Relaxed structures: amorphous Ge42S38Te20

A learned potential made each cell by melting and quenching, and DFT then relaxed it at 0 K.

A cell of the glass, with its volume free (Ge42S38Te20), relaxed in r2SCAN+rVV10:
100
Lattice="14.1912 0 0 0 14.1912 0 0 0 14.1912" pbc="T T T"
S 11.177 2.037 0.163
Ge 5.463 7.112 0.222
Ge 11.641 12.262 0.29
Ge 4.363 12.776 0.273
Te 14.186 9.147 0.741
S 13.869 5.247 0.787
Ge 9.031 1.266 0.993
S 4.96 2.807 0.959
S 3.53 5.984 0.955
Te 7.342 5.28 1.578
S 9.763 13.131 1.598
Ge 10.579 8.324 1.699
Ge 12.043 10.326 1.716
S 0.757 12.525 1.786
Ge 11.134 3.659 1.924
S 1.074 2.211 1.984
Ge 13.838 6.97 2.186
S 8.577 9.065 2.33
Ge 13.625 3.699 2.471
Ge 4.739 4.536 2.49
Te 3.89 0.295 2.826
S 3.244 10.3 2.845
S 6.669 11.623 2.901
Ge 7.752 7.192 3.232
S 9.776 2.054 3.258
Ge 2.48 12.361 3.287
Ge 6.506 13.875 3.432
Ge 10.595 14.172 3.499
S 1.356 6.819 3.618
Ge 13.706 12.575 3.635
S 12.753 0.41 3.668
Te 11.697 7.042 3.66
S 12.109 11.028 3.855
Ge 5.123 10.574 4.052
Ge 0.598 4.852 4.431
Te 5.486 7.935 4.428
S 2.167 3.379 5.124
S 8.736 6.392 5.062
S 1.137 12.298 5.116
S 9.639 13.046 5.154
S 7.811 2.014 5.634
Ge 5.723 13.433 5.829
S 5.606 4.342 5.958
S 4.454 11.541 5.972
S 13.496 5.42 6.196
S 2.833 6.677 6.429
Ge 3.46 4.555 6.519
Ge 7.39 7.626 6.467
S 8.167 9.722 6.479
Ge 13.083 9.78 6.633
Ge 8.762 0.269 6.655
S 4.463 0.856 6.886
Ge 6.085 2.386 6.988
S 11.432 8.117 7.242
Ge 0.872 6.364 7.525
S 7.276 13.055 7.502
S 9.754 4.642 7.674
Ge 9.821 9.6 8.036
Te 14.141 13.397 8.04
S 10.169 1.014 8.206
Te 11.795 11.599 8.271
Te 0.659 8.734 8.631
S 3.543 3.958 8.677
Ge 6.773 6.394 8.675
Te 2.278 12.215 8.746
Ge 9.077 2.883 8.872
S 6.85 2.666 9.078
S 0.109 2.98 9.113
Te 4.902 8.305 9.127
Ge 1.499 4.709 9.23
Ge 12.277 8.306 9.59
Ge 10.306 5.608 9.66
S 12.462 5.994 9.911
Te 8.801 7.801 9.979
S 4.987 11.76 10.139
Ge 7.02 10.446 10.178
Ge 6.326 13.777 10.332
S 8.373 12.525 10.603
Ge 13.797 13.938 10.583
Ge 0.844 1.84 10.878
Te 9.79 3.605 11.237
Ge 3.975 7.093 11.213
Te 3.376 1.365 11.264
Te 11.42 0.25 11.45
Te 1.642 5.915 11.49
Te 5.797 5.476 12.182
Te 0.691 12.313 12.282
Te 11.159 10.784 12.423
Ge 4.65 11.162 12.415
S 6.756 10.152 12.58
S 0.139 2.981 12.687
Ge 12.382 8.343 12.818
Te 3.229 8.941 12.892
Ge 8.149 12.137 12.932
Te 6.24 0.037 13.196
Ge 2.504 14.056 13.219
Ge 3.649 4.018 13.626
Ge 12.671 0.211 13.753
S 10.675 7.228 13.979
Ge 0.688 1.344 14.15

A cell of the glass, with its volume free (Ge42S38Te20), relaxed in r2SCAN+rVV10:
100
Lattice="14.202 0 0 0 14.202 0 0 0 14.202" pbc="T T T"
Te 10.242 6.041 0.136
Te 14.161 11.463 0.131
S 5.695 11.768 0.127
Te 9.513 12.4 0.478
S 1.692 0.87 1.248
Ge 14.07 13.778 1.242
Ge 6.472 6.683 1.303
Te 8.563 2.448 1.394
Ge 0.787 4.877 1.434
S 5.281 8.571 1.366
S 11.911 9.169 1.706
Ge 8.805 7.162 2.098
S 5.212 5.05 2.174
Ge 9.687 9.556 2.567
Ge 5.46 1.322 2.69
Ge 13.745 8.005 2.702
Ge 11.483 3.755 3.133
S 10.726 13.895 3.054
S 2.562 7.227 3.242
S 13.868 13.022 3.362
Ge 9.075 1.134 3.617
S 13.353 2.391 3.567
S 2.389 3.714 3.942
Ge 3.813 5.499 3.931
S 8.809 5.819 3.909
Te 7.211 11.467 3.974
S 3.846 0.311 4.103
Ge 12.536 0.441 4.118
S 6.413 2.961 4.128
Ge 2.139 11.563 4.063
Ge 7 14.067 4.131
Te 12.715 5.939 4.43
S 10.299 9.141 4.737
Te 0.208 9.772 4.949
S 10.045 2.768 4.994
Ge 10.378 6.951 5.041
S 3.884 10.142 5.184
Ge 3.032 1.997 5.26
Ge 2.37 8.271 5.343
S 4.698 5.82 5.884
S 1.179 1.06 6.123
Ge 6.321 2.315 6.22
S 7.014 8.388 6.195
Ge 1.867 13.056 6.188
S 12.198 0.008 6.287
S 7.104 0.227 6.372
Ge 7.248 10.611 6.435
Ge 11.069 1.839 6.819
S 4.263 2.586 7.064
S 7.684 3.833 7.199
Ge 4.871 10.946 7.159
S 0.907 5.847 7.295
Ge 3.097 6.852 7.339
S 9.114 11.497 7.346
S 12.44 3.436 7.523
Ge 10.069 6.781 7.488
Te 4.174 13.444 7.496
Ge 7.716 7.455 8.14
Ge 1.985 9.398 8.146
S 11.303 8.545 8.171
Te 0.515 11.825 8.195
S 9.766 0.981 8.393
Ge 11.242 4.946 8.709
Ge 9.796 10.021 8.905
Ge 8.506 2.738 8.955
S 4.107 9.951 8.963
Te 5.966 5.964 9.306
Te 1.4 1.258 9.508
Ge 0.56 6.123 9.46
Ge 2.492 13.029 9.603
S 7.933 9.077 9.684
S 6.668 2.036 9.979
S 9.722 4.147 10.185
S 12.658 5.718 10.238
Te 1.038 8.492 10.506
S 1.832 4.718 10.643
Te 7.296 12.448 10.653
Te 11.107 10.991 10.939
Ge 4.78 7.044 11.462
Ge 7.264 0.688 11.678
Ge 0.717 0.471 11.82
S 5.039 9.302 11.871
S 12.687 0.301 12.04
S 9.371 1.321 12.078
Ge 2.358 6.28 12.242
Ge 8.866 7.161 12.179
Te 1.767 12.239 12.303
Ge 4.794 12.502 12.298
Ge 8.984 11.39 12.358
Te 6.647 5.772 13.013
Te 5.231 0.882 13.186
S 8.335 9.331 13.417
Ge 1.28 2.121 13.602
Ge 11.934 8.185 13.774
Ge 6.033 9.671 13.801
Te 13.18 3.465 13.883
Te 2.964 4.047 14.026
Ge 9.888 0.742 14.183
Ge 12.358 0.953 14.188
Te 0.262 7.115 14.156

A cell of the glass, with its volume free (Ge42S38Te20), relaxed in r2SCAN+rVV10:
100
Lattice="14.0453 0 0 0 14.0453 0 0 0 14.0453" pbc="T T T"
S 5.151 12.512 0.021
S 13.549 12.269 0.197
Ge 11.099 4.556 0.251
Te 0.902 6.568 0.272
Ge 1.793 12.359 0.364
Ge 7.545 12.681 0.429
S 2.509 10.263 0.552
S 7.692 4.561 0.653
Te 10.577 7.071 0.736
S 7.416 0.97 0.866
Te 0.39 2.346 0.862
Ge 4.817 10.372 0.972
Ge 12.012 1.644 1.482
Te 4.025 3.283 1.532
Ge 7.929 6.824 1.509
S 10.604 11.5 1.664
S 2.323 13.6 2.102
S 10.866 3.466 2.193
Ge 12.586 12.372 2.226
Ge 4.706 13.597 2.224
Te 4.633 7.519 2.508
S 12.297 0.296 3.24
S 8.116 9.863 3.211
S 4.564 11.29 3.336
Ge 4.137 5.124 3.368
Ge 9.406 11.688 3.52
S 8.105 13.485 3.52
S 13.813 11.145 3.608
Ge 8.672 5.705 3.825
S 11.191 8.557 3.943
Te 12.997 6.961 4.106
Te 7.737 3.259 4.169
S 2.096 5.416 4.264
Ge 6.306 10.381 4.43
S 1.766 2.016 4.754
Ge 5.43 8.129 4.946
Ge 12.204 10.312 4.919
Te 5.071 0.735 5.183
S 11.594 3.334 5.201
Ge 5.78 4.575 5.181
Ge 10.967 5.468 5.162
S 10.563 11.745 5.4
S 7.067 6.529 5.503
Ge 7.283 13.55 5.623
Ge 2.14 3.891 5.896
S 1.971 12.81 6.083
S 6.865 11.416 6.332
Ge 1.127 0.743 6.504
S 8.982 0.336 6.801
S 13.081 9.849 6.841
S 13.008 0.646 6.86
Te 3.776 7.893 6.927
Ge 13.412 7.509 6.951
S 11.142 6.459 7.221
Ge 9.294 8.136 7.152
Ge 12.325 2.806 7.304
Te 4.412 3.826 7.281
Ge 3.882 13.526 7.272
Te 0.387 4.442 7.657
S 8.179 3.727 7.891
Ge 3.95 11.031 7.99
Ge 8.175 1.577 8.501
Te 2.541 1.441 8.627
S 6.153 0.82 9.035
S 8.534 6.928 8.993
Te 9.078 10.387 9.07
S 1.791 10.991 9.108
Ge 4.899 6.961 9.29
Ge 10.937 3.485 9.467
Ge 0.86 13.108 9.674
Ge 7.353 4.895 9.784
S 9.774 1.483 10.016
Ge 7.157 8.518 10.036
S 12.744 8.977 9.965
S 13.067 5.847 10.212
Te 2.424 7.791 10.181
Te 12.152 12.846 10.318
Te 5.312 10.988 10.394
S 12.873 2.356 10.681
Ge 11.231 10.466 10.654
Ge 5.629 13.66 11.078
S 9.292 4.96 11.26
Ge 2.696 10.648 11.306
S 2.1 4.057 11.361
Ge 13.875 4.181 11.423
Te 5.778 2.742 11.7
Ge 12.535 7.515 11.726
Te 8.243 13.185 11.8
Te 2.303 13.505 12.075
Ge 2.441 6.109 12.21
Ge 9.946 7.937 12.205
S 7.67 8.311 12.27
Ge 13.075 0.418 12.561
Ge 7.908 1.526 12.845
S 10.664 10.116 12.752
Te 4.903 6.615 12.867
Ge 9.196 3.658 12.999
S 11.016 0.783 13.754
Ge 5.614 4.292 13.796
Ge 13.511 4.476 13.786

A cell of the glass, with its volume free (Ge42S38Te20), relaxed in r2SCAN+rVV10:
100
Lattice="14.0566 0 0 0 14.0566 0 0 0 14.0566" pbc="T T T"
Ge 11.934 8.123 0.169
S 5.642 7.536 0.256
S 8.102 10.316 0.29
Ge 4.508 5.184 0.387
Ge 7.364 1.092 0.47
S 12.001 10.251 0.826
Ge 5.629 9.992 0.976
Ge 9.943 6.825 1.345
Ge 5.314 2.22 1.636
Te 1.238 2.433 1.676
Te 7.654 4.841 1.778
Ge 9.745 2.911 1.889
Ge 13.752 6.649 1.927
Te 11.369 0.247 2.013
Ge 10.015 10.574 2.011
Te 4.498 13.71 2.145
Te 11.649 4.938 2.189
Te 2.459 9.171 2.153
Te 8.661 0.04 2.533
Ge 1.112 4.755 2.939
Te 3.805 5.109 3.144
S 9.741 8.447 3.127
Te 0.551 12.919 3.238
Ge 2.417 0.711 3.288
S 6.231 7.945 3.45
Ge 3.999 7.64 3.663
S 6.004 2.115 3.893
S 13.464 7.659 4.011
Ge 7.343 3.896 4.116
Ge 1.78 10.804 4.12
S 7.387 11.367 4.286
S 9.378 3.138 4.695
S 3.746 11.571 4.919
Te 11.115 11.676 4.851
S 0.471 4.303 5.079
Ge 6.663 9.444 5.078
Ge 10.96 8.751 5.195
Ge 13.29 6.092 5.575
S 6.67 5.323 5.713
Te 2.498 1.417 5.842
S 11.061 5.769 5.797
S 3.359 7.824 5.771
S 0.611 9.962 5.804
Te 12.775 1.169 6.144
Ge 4.469 9.728 6.101
Ge 8.707 11.614 6.258
Te 8.498 8.813 6.762
S 9.22 0.785 6.945
Ge 9.092 3.023 6.915
Ge 12.552 12.699 6.854
Ge 6.706 3.647 7.228
Ge 4.35 2.74 7.271
Ge 0.815 11.698 7.295
Ge 3.372 12.561 7.424
S 13.958 6.878 7.564
S 3.509 4.811 7.86
Ge 10.817 4.815 7.852
S 4.188 10.395 8.144
Ge 13.28 1.697 8.607
S 0.509 3.501 8.575
Ge 13.12 5.215 8.813
S 11.208 12.481 8.758
Ge 10.095 0.338 8.92
S 4.329 1.39 9.03
S 9.798 6.554 9.015
S 6.836 4.403 9.323
Te 14.037 10.269 9.318
S 0.558 0.085 9.458
Ge 4.76 5.163 9.664
S 11.388 1.961 9.797
S 8.273 0.568 10.193
Te 5.217 7.76 10.153
S 1.949 6.729 10.341
Te 7.728 10.937 10.349
Te 3.605 12.652 10.34
Ge 2.501 1.164 10.547
Ge 2.048 10.548 10.893
Ge 9.771 6.37 11.236
Ge 13.169 5.715 11.274
Ge 13.236 12.992 11.341
S 4.075 4.054 11.51
Ge 8.31 13.014 11.726
Ge 2.193 5.219 11.929
Ge 3.035 8.376 11.912
S 10.263 8.486 11.919
S 0.332 4.007 12.107
S 11.214 4.975 12.151
S 7.895 5.636 12.238
Ge 6.671 7.505 12.341
Te 13.715 8.079 12.251
Ge 8.221 9.378 12.345
S 10.3 12.633 12.69
S 13.138 0.874 12.796
S 4.701 10.558 12.996
Te 0.994 11.64 13.084
S 6.617 13.573 13.071
Te 9.252 2.427 13.224
Ge 3.682 12.66 13.203
Ge 11.103 0.525 13.5
S 2.399 6.045 13.985

A cell of the glass, with its volume free (Ge42S38Te20), relaxed in r2SCAN+rVV10:
100
Lattice="14.072 0 0 0 14.072 0 0 0 14.072" pbc="T T T"
S 0.556 11.382 0.229
Ge 7.54 12.963 0.182
Ge 10.827 4.313 0.542
S 10.526 6.553 0.718
S 6.137 0.584 0.763
S 7.29 6.261 0.984
Ge 12.71 6.95 0.952
Ge 6.85 4.076 1.057
Ge 4.471 9.195 1.126
S 2.224 8.291 1.578
Ge 0.06 1.951 1.754
S 7.35 11.41 1.777
Ge 0.801 10.003 1.879
S 12.806 8.95 1.985
Ge 10.371 9.599 2.095
S 3.157 13.043 2.127
S 13.74 5.471 2.255
Ge 12.362 3.657 2.383
S 13.492 13.968 2.494
Ge 6.814 1.103 2.874
S 10.835 11.674 3.011
S 6.681 3.31 3.195
Ge 2.644 6.333 3.21
S 8.91 0.409 3.268
S 1.596 2.778 3.251
S 4.848 6.651 3.29
Ge 5.872 8.754 3.31
Ge 1.277 13.047 3.286
Ge 8.709 12.245 3.354
S 0.704 10.937 3.889
S 5.422 0 4.227
Te 10.406 8.027 4.386
S 4.358 10.155 4.441
Ge 11.838 3.635 4.875
Ge 13.435 7.473 4.881
Ge 0.92 1.841 5.14
S 7.803 11.183 5.077
S 1.796 13.869 5.314
S 12.771 1.67 5.505
S 9.778 3.665 5.709
Te 7.118 6.679 5.769
Te 2.114 6.978 5.935
S 13.106 5.256 5.964
Ge 3.753 8.948 6.155
Te 11.448 12.19 6.225
Ge 6.018 0.64 6.276
Ge 11.191 9.539 6.334
S 5.721 2.858 6.524
S 13.262 8.844 6.842
S 8.164 0.286 6.889
Ge 9.509 6.329 7.04
Ge 8.724 11.958 7.012
Te 1.669 3.423 7.055
Ge 5.692 8.026 7.37
S 2.859 10.452 7.621
S 4.794 13.421 7.634
Ge 9.814 2.717 7.971
Ge 3.994 2.855 7.966
Ge 12.075 5.398 8.142
Te 9.672 8.869 8.391
S 6.407 9.889 8.391
Te 0.224 13.806 8.454
S 11.912 3.247 8.748
Ge 12.082 12.494 8.831
Te 8.176 4.832 8.914
Ge 1.722 8.774 8.917
Ge 12.107 7.953 9.172
Ge 7.549 13.446 9.158
Ge 4.435 0.857 9.322
Ge 4.484 10.632 9.482
Ge 5.104 6.904 9.556
Te 0.298 5.671 9.93
Te 10.176 0.05 9.968
Te 4.082 4.474 10.06
Ge 12.481 10.333 10.146
S 3.644 8.46 10.413
Te 6.695 1.554 10.454
Ge 1.433 3.179 10.723
Ge 0.916 13.231 10.872
Te 0.925 10.529 10.965
S 10.793 6.931 11.114
Te 6.974 7.425 11.446
Ge 8.925 5.366 11.483
Te 3.367 13.892 11.513
Ge 12.603 5.824 11.83
Ge 9.62 12.43 11.971
Te 7.09 11.673 12.058
Te 13.363 0.395 12.444
Te 11.245 10.516 12.422
S 12.004 3.868 12.711
S 1.525 3.616 12.923
S 13.799 7.211 13.117
S 3.89 5.722 13.618
S 4.157 10.679 13.553
Ge 1.416 1.437 13.75
Te 4.739 3.461 13.775
Ge 5.568 7.175 13.859
S 9.655 13.578 13.917
Te 8.831 2.796 14.057
Ge 2.636 12.386 14.054

A cell of the glass, with its volume free (Ge42S38Te20), relaxed in r2SCAN+rVV10:
100
Lattice="14.0903 0 0 0 14.0903 0 0 0 14.0903" pbc="T T T"
Te 6.954 4.088 0.042
Ge 1.38 5.95 0.154
Ge 2.505 12.84 0.352
S 13.329 9.694 0.908
Ge 5.232 12.327 1.123
Ge 10.991 13.099 1.118
Ge 13.522 4.709 1.234
S 7.684 7.162 1.241
Te 4.453 9.333 1.229
Te 6.541 0.759 1.648
Ge 2.401 7.723 1.641
Ge 12.084 7.99 1.559
S 2.683 0.614 1.738
Te 11.103 1.653 1.79
Ge 0.576 1.318 1.879
Ge 3.341 3.747 2.136
Ge 8.632 13.197 2.374
Ge 0.842 9.528 2.49
S 1.602 11.706 2.461
S 13.274 6.533 2.739
S 0.858 3.458 2.77
S 10.458 8.832 2.813
S 10.117 5.025 2.939
Ge 9.128 7.04 2.943
Te 7.132 11.065 2.9
S 11.959 12.305 3.142
Ge 13.959 13.206 3.094
Te 3.631 6.218 3.304
S 6.71 3.872 3.684
Ge 10.131 1.575 4.171
Ge 8.875 3.724 4.305
S 0.022 9.427 4.612
S 8.856 13.888 4.563
S 7.95 7.41 4.79
Te 3.816 10.13 4.766
Ge 5.512 12.354 4.886
S 3.5 2.887 5.229
Ge 5.652 3.426 5.597
S 11.577 7.063 5.601
Te 0.659 13.344 5.612
Ge 12.969 5.003 5.702
Ge 1.444 10.845 5.661
Te 12.045 1.851 5.962
Te 1.449 6.417 6.143
Ge 9.477 6.6 6.227
S 8.979 4.43 6.459
Ge 5.667 8.76 6.455
S 6.65 1.703 6.621
Te 7.206 11.121 6.675
Ge 11.578 13.092 6.678
Ge 3.14 4.459 6.867
S 5.277 5.239 6.865
S 11.625 10.332 6.89
S 3.952 13.293 7.32
Ge 4.896 1.134 7.917
Ge 11.77 7.608 8.031
Ge 10.728 2.941 8.164
S 9.404 7.468 8.236
Te 1.393 10.05 8.197
Te 12.726 4.794 8.408
S 4.837 8.94 8.564
Ge 9.735 10.553 8.573
Ge 12.986 10.753 8.604
Te 9.507 13.395 8.572
Ge 3.275 2.833 8.728
Ge 0.752 7.155 8.692
S 13.079 13.018 8.695
Ge 5.804 10.93 8.982
S 2.87 6.499 9.334
Te 1.379 1.335 9.381
Ge 3.997 12.683 9.633
S 5.874 0.212 9.828
S 7.601 10.351 10.334
Te 12.159 1.814 10.388
S 8.424 3.57 10.47
Ge 11.423 13.199 10.485
Te 4.703 3.898 10.647
Te 11.654 9.897 10.615
Ge 2.842 7.348 11.384
Ge 5.256 1.554 11.626
Ge 10.01 2.432 11.638
S 3.108 9.587 11.596
S 8.388 7.03 11.783
Ge 2.017 2.749 11.879
S 0.858 6.71 12.175
Ge 8.585 4.869 12.31
S 4.75 6.773 12.399
Ge 6.89 10.369 12.436
S 3.36 0.9 12.535
S 9.013 0.691 12.656
Ge 4.89 8.959 12.837
S 10.608 4.15 12.953
S 6.18 12.378 13.041
Ge 7.082 1.628 13.338
Te 13.951 13.048 13.369
Te 13.818 1.692 13.477
S 8.848 10.108 13.565
Ge 9.063 7.906 13.722
S 11.184 7.203 13.759
S 2.988 4.411 14.033
